Relaxed surfaces of LiLaSb (P-6m2)

Miller indices refer to the conventional cell with roughly a = 4.6 Å, c = 4.4 Å. A slab's termination, or an adsorbate's site, needn't be the most stable one. Unless it was free, the lattice is the bulk crystal's, which may come from another functional.

A (10-11) slab (3 La, 3 Li and 3 Sb atoms, net moment 1 μB), relaxed in RPBE with the first 5 atoms held:
9
Lattice="4.615 0 0 2.3075 5.9522 0 0 0 22.5506" pbc="T T F"
Sb 2.308 4.24 6.633
La 2.308 0.573 7.163
Li 4.615 3.241 7.458
Sb 4.615 1.479 9.532
La 2.308 4.008 10.025
Li 2.308 0.57 10.543
Sb 4.615 4.831 12.615
La 4.615 1.432 12.776
Li 2.308 3.839 13.612

A (10-11) slab (3 La, 3 Li and 3 Sb atoms, net moment 1 μB), relaxed in RPBE with the first 5 atoms held:
9
Lattice="4.615 0 0 2.3075 5.9522 0 0 0 22.5506" pbc="T T F"
Li 2.308 3.853 6.454
La 4.615 1.439 7.28
Sb 4.615 4.843 7.451
Li 2.308 0.585 9.532
La 2.308 4.008 10.025
Sb 4.615 1.48 10.583
Li 4.615 3.251 12.629
La 2.308 0.578 12.917
Sb 2.308 4.243 13.434

A (10-11) slab with C added as an adsorbate (1 C, 6 La, 6 Li and 6 Sb atoms, net moment 2.9 μB), relaxed in RPBE with the first 10 atoms held:
19
Lattice="2.3075 5.9522 0 -6.9225 5.9522 0 0 0 22.5506" pbc="T T F"
Sb -2.308 4.24 6.633
Sb -4.615 10.192 6.633
La -4.615 6.525 7.163
La 0 6.525 7.163
Li 0 3.241 7.458
Li -2.308 9.193 7.458
Sb 0 1.479 9.532
Sb -2.308 7.431 9.532
La -2.308 4.008 10.025
La -4.615 9.96 10.025
Li -4.704 6.445 10.728
Li -0.019 6.509 10.667
Sb -4.312 4.359 12.472
La 0.095 1.822 12.788
La -2.687 7.187 12.923
C -4.994 6.454 13.029
Sb 0.176 5.21 13.077
Li -2.089 3.974 13.865
Li -4.129 10.844 13.888

A (10-11) slab with C added as an adsorbate (1 C, 6 La, 6 Li and 6 Sb atoms, net moment 2 μB), relaxed in RPBE with the first 10 atoms held:
19
Lattice="2.3075 5.9522 0 -6.9225 5.9522 0 0 0 22.5506" pbc="T T F"
Sb -2.308 4.24 6.633
Sb -4.615 10.192 6.633
La -4.615 6.525 7.163
La 0 6.525 7.163
Li 0 3.241 7.458
Li -2.308 9.193 7.458
Sb 0 1.479 9.532
Sb -2.308 7.431 9.532
La -2.308 4.008 10.025
La -4.615 9.96 10.025
Li -0.001 6.493 10.53
Li -4.613 6.68 10.646
C -4.636 8.381 12.03
Sb -4.465 4.903 12.7
La -2.591 7.62 12.747
La 0.291 1.693 12.752
Sb -0.09 5.104 12.758
Li -4.614 10.061 13.285
Li -2.26 4.191 13.853

A (10-11) slab (6 La, 6 Li and 6 Sb atoms, net moment 5.7 μB), relaxed in RPBE with the first 10 atoms held:
18
Lattice="2.3075 5.9522 0 -6.9225 5.9522 0 0 0 22.5506" pbc="T T F"
Sb -2.308 4.24 6.633
Sb -4.615 10.192 6.633
La -4.615 6.525 7.163
La 0 6.525 7.163
Li 0 3.241 7.458
Li -2.308 9.193 7.458
Sb 0 1.479 9.532
Sb -2.308 7.431 9.532
La -2.308 4.008 10.025
La -4.615 9.96 10.025
Li -4.615 6.478 10.523
Li 0 6.482 10.527
Sb -4.622 4.828 12.66
Sb -0.003 4.829 12.662
La 0.002 1.408 12.781
La -2.317 7.361 12.781
Li -2.313 3.842 13.747
Li -4.618 9.795 13.761
